Relaxed structures: P42/mnm IrO2(110) on P4mm PbTiO3(100)

4 cells of IrO2(110) on 5 of PbTiO3(100), with [1-1-2] along [02-1]; the film is strained by +3.4% and −2.5% in the plane and +0.6% along its normal. The learned potential PET-MAD placed the film on the substrate, for up to three pairs of terminations. DFT then relaxed up to 6 Å on each side of the interface, with the rest of the substrate held and the rest of the film rigid, and the same atoms of each slab alone.

The interface (32 Ir, 139 O, 25 Pb and 25 Ti atoms), relaxed in r2SCAN+rVV10:
221
Lattice="-7.7907 4.1329 0 -3.8953 -8.2659 0 0 0 44.8" pbc="T T F"
O -5.845 -5.685 6.867
Pb -7.781 -4.306 6.878
Pb -3.886 -4.306 6.878
O -9.741 -1.552 6.867
O -5.845 -1.552 6.867
O -1.95 -1.552 6.867
Pb -7.781 -0.173 6.878
Pb -3.886 -0.173 6.878
O -5.845 2.581 6.867
Pb -7.781 3.959 6.878
Ti -5.839 -6.052 8.714
O -7.793 -5.687 8.746
O -3.898 -5.687 8.746
O -9.745 -3.694 8.728
O -5.849 -3.694 8.728
O -1.954 -3.694 8.728
Ti -9.735 -1.919 8.714
Ti -5.839 -1.919 8.714
Ti -1.944 -1.919 8.714
O -7.793 -1.554 8.746
O -3.898 -1.554 8.746
O -5.849 0.439 8.728
O -1.954 0.439 8.728
Ti -5.839 2.214 8.714
O -7.793 2.578 8.746
O -5.847 -5.707 10.719
Pb -7.783 -4.147 10.743
Pb -3.887 -4.147 10.743
O -9.742 -1.575 10.719
O -5.847 -1.575 10.719
O -1.951 -1.575 10.719
Pb -7.783 -0.014 10.743
Pb -3.887 -0.015 10.743
O -5.847 2.558 10.719
Pb -7.783 4.118 10.743
Ti -5.843 -6.035 12.653
O -7.791 -5.723 12.653
O -3.895 -5.723 12.653
O -9.738 -3.69 12.653
O -5.843 -3.69 12.653
O -1.948 -3.69 12.653
Ti -9.738 -1.902 12.653
Ti -5.843 -1.902 12.653
Ti -1.948 -1.902 12.653
O -7.791 -1.59 12.653
O -3.895 -1.59 12.653
O -5.843 0.443 12.653
O -1.948 0.443 12.653
Ti -5.843 2.231 12.653
O -7.791 2.542 12.653
Pb -3.895 -8.25 14.6
O -5.843 -5.723 14.6
Pb -7.791 -4.117 14.6
Pb -3.895 -4.117 14.6
O -9.738 -1.59 14.6
O -5.843 -1.59 14.6
O -1.948 -1.59 14.6
Pb -7.791 0.016 14.6
Pb -3.895 0.016 14.6
O -5.843 2.542 14.6
Ti -5.843 -6.035 16.548
O -7.791 -5.723 16.548
O -3.895 -5.723 16.548
O -9.738 -3.69 16.548
O -5.843 -3.69 16.548
O -1.948 -3.69 16.548
Ti -9.738 -1.902 16.548
Ti -5.843 -1.902 16.548
Ti -1.948 -1.902 16.548
O -7.791 -1.59 16.548
O -3.895 -1.59 16.548
O -5.843 0.443 16.548
O -1.948 0.443 16.548
Ti -5.843 2.231 16.548
O -7.791 2.542 16.548
Pb -3.895 -8.25 18.496
O -5.843 -5.723 18.496
Pb -7.791 -4.117 18.496
Pb -3.895 -4.117 18.496
O -9.738 -1.59 18.496
O -5.843 -1.59 18.496
O -1.948 -1.59 18.496
Pb -7.791 0.016 18.496
Pb -3.895 0.016 18.496
O -5.843 2.542 18.496
Ti -5.884 -6.028 20.431
O -7.795 -5.718 20.419
O -3.888 -5.729 20.434
O -5.831 -3.678 20.448
O -1.971 -3.731 20.391
Ti -5.814 -1.893 20.429
Ti -1.954 -1.942 20.439
O -3.899 -1.603 20.391
O -5.84 0.459 20.398
O -9.701 -3.638 20.501
Ti -9.737 -1.851 20.46
O -7.804 -1.569 20.479
O -1.974 0.438 20.464
Ti -5.862 2.214 20.467
O -7.767 2.518 20.453
Pb -4.08 -8.091 22.344
O -5.796 -5.779 22.344
Pb -3.871 -4.122 22.313
Pb -7.918 -4.02 22.29
O -2.011 -1.765 22.308
O -5.827 -1.501 22.325
Pb -7.764 0.05 22.388
O -9.752 -1.432 22.541
Pb -3.815 0.01 22.455
O -5.69 2.419 22.541
O -6.01 -3.867 24.005
O -9.716 -3.601 24.007
O -3.865 -1.908 23.998
O -1.875 0.437 23.964
O -7.98 2.457 23.989
Ti -5.786 -2.169 24.164
O -7.622 -1.521 24.17
Ti -5.814 -6.027 24.275
Ti -2.036 -2.035 24.331
Ti -6.256 2.696 24.376
Ti -9.354 -1.904 24.566
O -4.194 -5.551 25.047
O -9.52 0.291 24.96
O -7.39 -5.98 25.18
O -6.062 1.095 25.18
O -11.037 -4.381 25.956
O -8.288 -3.028 25.969
O -5.351 -2.01 25.999
O -2.326 -1.173 25.973
O -10.246 -1.757 26.861
Ir -4.333 -5.217 27.039
Ir -9.223 0.018 27.036
O -5.374 -6.939 27.07
Ir -7.246 -6.218 27.132
O -3.317 -3.489 27.111
O -7.353 -0.675 27.087
Ir -6.247 0.993 27.133
O -6.214 -4.498 27.154
Ir -9.675 -3.678 27.189
Ir -6.802 -2.574 27.197
Ir -3.841 -1.582 27.199
Ir -0.874 -0.58 27.174
O -4.38 0.325 27.162
O -8.112 1.678 27.158
O -5.202 2.701 27.249
O -11.135 -4.179 28.408
O -8.248 -3.101 28.417
O -5.31 -2.079 28.408
O -2.362 -1.065 28.398
O -4.311 -5.215 29.042
O -9.173 -0.102 29.037
O -7.214 -6.286 29.093
O -6.262 0.953 29.101
Ir -5.766 -5.746 30.306
O -9.269 -4.873 30.325
Ir -2.853 -4.715 30.292
Ir -11.138 -4.198 30.33
O -6.35 -3.84 30.314
Ir -8.219 -3.159 30.333
O -3.425 -2.809 30.306
O -10.089 -2.487 30.33
Ir -5.293 -2.129 30.332
O -7.161 -1.455 30.341
Ir -2.371 -1.097 30.327
O -4.237 -0.421 30.337
Ir -7.724 0.445 30.308
O -1.314 0.614 30.329
Ir -4.798 1.486 30.319
O -8.298 2.353 30.318
O -7.233 -6.266 31.544
O -4.311 -5.232 31.544
O -9.18 -0.066 31.544
O -6.259 0.967 31.544
O -11.126 -4.2 32.265
O -8.205 -3.167 32.265
O -5.283 -2.134 32.265
O -2.362 -1.101 32.265
O -5.369 -6.951 33.512
Ir -7.232 -6.268 33.508
Ir -4.31 -5.235 33.508
O -6.174 -4.554 33.511
Ir -9.665 -3.685 33.505
O -3.253 -3.521 33.511
Ir -6.744 -2.651 33.505
O -10.238 -1.785 33.512
Ir -3.822 -1.618 33.505
O -7.317 -0.752 33.512
Ir -0.901 -0.585 33.505
Ir -9.179 -0.069 33.508
O -4.395 0.281 33.512
Ir -6.258 0.965 33.508
O -8.122 1.645 33.511
O -5.2 2.679 33.511
O -11.123 -4.21 34.722
O -8.202 -3.177 34.722
O -5.28 -2.143 34.722
O -2.359 -1.11 34.722
O -7.235 -6.264 35.456
O -4.314 -5.231 35.456
O -9.183 -0.065 35.456
O -6.261 0.968 35.456
Ir -11.134 -4.191 36.633
Ir -8.212 -3.158 36.633
Ir -5.291 -2.125 36.633
Ir -2.369 -1.092 36.633
Ir -5.776 -5.74 36.728
Ir -2.854 -4.707 36.728
Ir -7.723 0.459 36.728
Ir -4.802 1.492 36.728
O -9.272 -4.864 36.765
O -6.35 -3.83 36.765
O -3.429 -2.797 36.765
O -10.074 -2.487 36.777
O -7.153 -1.454 36.777
O -4.231 -0.421 36.777
O -1.31 0.613 36.777
O -8.298 2.369 36.765
O -7.241 -6.25 37.893
O -4.319 -5.216 37.893
O -9.188 -0.05 37.893
O -6.267 0.983 37.893

The strained slab of P42/mnm IrO2(110) alone (32 Ir and 64 O atoms), relaxed in r2SCAN+rVV10:
96
Lattice="-7.7907 4.1329 0 -3.8953 -8.2659 0 0 0 25.6" pbc="T T F"
O -11.109 -4.179 6.813
O -8.187 -3.146 6.813
O -5.266 -2.113 6.813
O -2.344 -1.08 6.813
O -5.352 -6.921 7.979
O -6.155 -4.534 7.986
Ir -9.649 -3.66 7.996
O -3.233 -3.501 7.986
Ir -6.728 -2.627 7.995
O -10.222 -1.755 7.979
Ir -3.806 -1.594 7.995
O -7.3 -0.721 7.979
Ir -0.885 -0.56 7.995
O -4.379 0.312 7.979
O -8.103 1.665 7.986
O -5.181 2.699 7.986
Ir -7.215 -6.242 8.076
Ir -4.294 -5.209 8.076
Ir -9.163 -0.043 8.076
Ir -6.241 0.99 8.076
O -11.107 -4.184 9.248
O -8.185 -3.151 9.248
O -5.264 -2.118 9.248
O -2.343 -1.085 9.248
O -7.195 -6.297 9.985
O -4.273 -5.263 9.985
O -9.142 -0.097 9.985
O -6.221 0.936 9.985
Ir -5.745 -5.749 11.207
O -9.234 -4.876 11.187
Ir -2.823 -4.715 11.207
Ir -11.1 -4.197 11.196
O -6.313 -3.843 11.187
Ir -8.179 -3.164 11.196
O -3.391 -2.809 11.187
O -10.044 -2.489 11.204
Ir -5.258 -2.131 11.196
O -7.123 -1.456 11.204
Ir -2.336 -1.098 11.196
O -4.201 -0.423 11.204
Ir -7.692 0.451 11.207
O -1.28 0.61 11.204
Ir -4.771 1.484 11.207
O -8.26 2.357 11.187
O -7.206 -6.262 12.44
O -4.285 -5.229 12.44
O -9.154 -0.062 12.44
O -6.232 0.971 12.44
O -11.1 -4.197 13.16
O -8.179 -3.163 13.16
O -5.257 -2.13 13.16
O -2.336 -1.097 13.16
O -5.343 -6.948 14.407
Ir -7.205 -6.264 14.403
Ir -4.284 -5.231 14.403
O -6.148 -4.55 14.407
Ir -9.639 -3.681 14.401
O -3.226 -3.517 14.407
Ir -6.718 -2.648 14.401
O -10.212 -1.782 14.407
Ir -3.796 -1.615 14.401
O -7.29 -0.748 14.407
Ir -0.874 -0.581 14.401
Ir -9.153 -0.065 14.403
O -4.369 0.285 14.407
Ir -6.231 0.968 14.403
O -8.096 1.649 14.407
O -5.174 2.682 14.407
O -11.097 -4.206 15.617
O -8.176 -3.173 15.617
O -5.254 -2.14 15.617
O -2.333 -1.107 15.617
O -7.209 -6.261 16.352
O -4.287 -5.227 16.352
O -9.156 -0.061 16.352
O -6.235 0.972 16.352
Ir -11.107 -4.188 17.529
Ir -8.186 -3.154 17.529
Ir -5.264 -2.121 17.529
Ir -2.343 -1.088 17.529
Ir -5.749 -5.737 17.623
Ir -2.828 -4.704 17.623
Ir -7.697 0.463 17.623
Ir -4.776 1.496 17.623
O -9.245 -4.86 17.661
O -6.324 -3.827 17.661
O -3.402 -2.793 17.661
O -10.048 -2.483 17.673
O -7.127 -1.45 17.673
O -4.205 -0.417 17.673
O -1.284 0.616 17.673
O -8.272 2.373 17.661
O -7.214 -6.246 18.789
O -4.293 -5.213 18.789
O -9.162 -0.046 18.789
O -6.241 0.987 18.789

The interface (32 Ir, 139 O, 25 Pb and 25 Ti atoms), relaxed in r2SCAN+rVV10:
221
Lattice="-7.7907 4.1329 0 -3.8953 -8.2659 0 0 0 44.8" pbc="T T F"
O -7.788 -5.756 6.604
O -3.892 -5.756 6.604
O -7.788 -1.623 6.604
O -3.892 -1.623 6.604
O -7.788 2.51 6.604
O -9.738 -3.665 6.714
O -5.842 -3.665 6.714
O -1.947 -3.665 6.714
O -5.842 0.468 6.714
O -1.947 0.468 6.714
Ti -5.845 -6.03 6.792
Ti -9.741 -1.897 6.792
Ti -5.845 -1.897 6.792
Ti -1.95 -1.897 6.792
Ti -5.845 2.236 6.792
Pb -3.896 -8.19 8.457
Pb -7.791 -4.057 8.457
Pb -3.896 -4.057 8.457
Pb -7.791 0.076 8.457
Pb -3.896 0.076 8.457
O -5.843 -5.753 8.602
O -9.738 -1.62 8.602
O -5.843 -1.62 8.602
O -1.948 -1.62 8.602
O -5.843 2.512 8.602
Ti -5.849 -6.039 10.587
O -7.79 -5.717 10.565
O -3.894 -5.717 10.565
O -9.74 -3.671 10.568
O -5.845 -3.671 10.568
O -1.949 -3.671 10.568
Ti -9.745 -1.906 10.587
Ti -5.849 -1.906 10.587
Ti -1.954 -1.906 10.587
O -7.79 -1.584 10.565
O -3.894 -1.584 10.565
O -5.844 0.461 10.568
O -1.949 0.462 10.568
Ti -5.849 2.227 10.587
O -7.79 2.549 10.565
Pb -3.895 -8.25 12.501
O -5.843 -5.723 12.501
Pb -7.791 -4.117 12.501
Pb -3.895 -4.117 12.501
O -9.738 -1.59 12.501
O -5.843 -1.59 12.501
O -1.948 -1.59 12.501
Pb -7.791 0.016 12.501
Pb -3.895 0.016 12.501
O -5.843 2.542 12.501
Ti -5.843 -6.035 14.448
O -7.791 -5.723 14.448
O -3.895 -5.723 14.448
O -9.738 -3.69 14.448
O -5.843 -3.69 14.448
O -1.948 -3.69 14.448
Ti -9.738 -1.902 14.448
Ti -5.843 -1.902 14.448
Ti -1.948 -1.902 14.448
O -7.791 -1.59 14.448
O -3.895 -1.59 14.448
O -5.843 0.443 14.448
O -1.948 0.443 14.448
Ti -5.843 2.231 14.448
O -7.791 2.542 14.448
Pb -3.895 -8.25 16.396
O -5.843 -5.723 16.396
Pb -7.791 -4.117 16.396
Pb -3.895 -4.117 16.396
O -9.738 -1.59 16.396
O -5.843 -1.59 16.396
O -1.948 -1.59 16.396
Pb -7.791 0.016 16.396
Pb -3.895 0.016 16.396
O -5.843 2.542 16.396
Ti -5.843 -6.035 18.344
O -7.791 -5.723 18.344
O -3.895 -5.723 18.344
O -9.738 -3.69 18.344
O -5.843 -3.69 18.344
O -1.948 -3.69 18.344
Ti -9.738 -1.902 18.344
Ti -5.843 -1.902 18.344
Ti -1.948 -1.902 18.344
O -7.791 -1.59 18.344
O -3.895 -1.59 18.344
O -5.843 0.443 18.344
O -1.948 0.443 18.344
Ti -5.843 2.231 18.344
O -7.791 2.542 18.344
O -5.845 -5.705 20.239
Pb -3.77 0.053 20.239
Pb -3.902 -4.168 20.291
Pb -7.799 -4.143 20.319
O -5.802 -1.594 20.285
O -1.947 -1.639 20.327
O -9.701 -1.524 20.278
Pb -7.973 0.097 20.307
O -5.929 2.453 20.305
Pb -7.776 4.089 20.363
O -7.788 -5.806 22.09
O -3.9 -5.79 22.117
O -9.685 -3.776 22.115
Ti -5.88 -1.834 22.066
O -2.006 0.34 22.139
Ti -5.843 -6.147 22.214
O -5.848 -3.608 22.247
Ti -9.768 -2.033 22.277
O -7.765 -1.605 22.295
Ti -5.783 2.166 22.259
O -1.856 -3.594 22.384
Ti -2 -1.777 22.457
O -3.969 -1.593 22.52
O -5.815 0.338 22.473
O -7.756 2.615 22.496
O -5.902 -5.739 23.984
Pb -3.997 -4.238 24.064
O -9.831 -1.729 24.096
O -5.624 2.637 24.07
Pb -8.137 -0.164 24.216
Pb -7.669 -4.339 24.325
O -1.916 -1.42 24.302
Pb -4.113 -0.035 24.346
Pb -7.596 3.547 24.605
O -5.668 -1.653 25.307
O -7.681 -5.876 26.131
O -6.799 1.481 26.124
O -4.734 -4.872 26.198
O -1.855 -3.787 26.171
Ir -5.73 -1.726 27.213
Ir -3.788 -7.935 27.315
O -5.663 -7.265 27.299
O -9.703 -4.469 27.311
O -6.779 -3.446 27.278
O -3.877 -2.418 27.325
O -10.513 -2.086 27.31
O -7.594 -1.043 27.262
O -4.699 -0.012 27.284
Ir -5.271 1.901 27.341
Ir -6.222 -5.37 27.368
Ir -3.298 -4.328 27.396
Ir -8.652 -2.755 27.364
O -0.967 -1.386 27.371
Ir -2.814 -0.715 27.377
Ir -8.185 0.866 27.382
O -7.697 -5.883 28.581
O -4.768 -4.85 28.606
O -1.838 -3.817 28.614
O -6.715 1.377 28.589
O -5.755 -1.738 29.246
O -3.812 -7.901 29.279
O -8.658 -2.772 29.289
O -2.864 -0.643 29.295
O -5.834 -6.541 30.528
Ir -7.7 -5.867 30.521
O -2.909 -5.51 30.531
O -9.566 -5.185 30.515
Ir -4.776 -4.836 30.532
O -6.641 -4.158 30.516
Ir -1.854 -3.8 30.534
Ir -10.135 -3.282 30.515
O -3.724 -3.122 30.518
Ir -7.198 -2.246 30.508
Ir -4.31 -1.217 30.508
O -7.775 -0.341 30.523
Ir -1.371 -0.177 30.515
O -4.868 0.692 30.526
Ir -6.726 1.373 30.524
O -8.595 2.048 30.517
O -3.805 -7.932 31.753
O -8.674 -2.766 31.753
O -5.753 -1.733 31.753
O -2.831 -0.7 31.753
O -7.699 -5.867 32.473
O -4.778 -4.834 32.473
O -1.856 -3.8 32.473
O -6.725 1.366 32.473
Ir -3.804 -7.935 33.716
O -5.669 -7.254 33.72
Ir -6.238 -5.351 33.714
O -9.733 -4.485 33.721
Ir -3.317 -4.318 33.714
O -6.811 -3.452 33.721
Ir -8.674 -2.768 33.716
O -3.89 -2.419 33.721
O -10.538 -2.088 33.72
Ir -5.752 -1.735 33.716
O -0.968 -1.385 33.721
O -7.616 -1.054 33.72
Ir -2.831 -0.702 33.716
O -4.695 -0.021 33.72
Ir -8.186 0.848 33.714
Ir -5.264 1.881 33.714
O -7.696 -5.877 34.93
O -4.775 -4.843 34.93
O -1.853 -3.81 34.93
O -6.722 1.356 34.93
O -3.808 -7.931 35.665
O -8.677 -2.765 35.665
O -5.755 -1.731 35.665
O -2.834 -0.698 35.665
Ir -7.706 -5.858 36.842
Ir -4.785 -4.825 36.842
Ir -1.863 -3.791 36.842
Ir -6.733 1.375 36.842
Ir -10.139 -3.274 36.937
Ir -7.218 -2.241 36.937
Ir -4.296 -1.208 36.937
Ir -1.375 -0.175 36.937
O -5.845 -6.53 36.974
O -2.923 -5.497 36.974
O -9.569 -5.187 36.986
O -6.647 -4.154 36.986
O -3.726 -3.12 36.986
O -7.792 -0.331 36.974
O -4.871 0.703 36.974
O -8.595 2.046 36.986
O -3.813 -7.916 38.102
O -8.683 -2.75 38.102
O -5.761 -1.717 38.102
O -2.84 -0.683 38.102
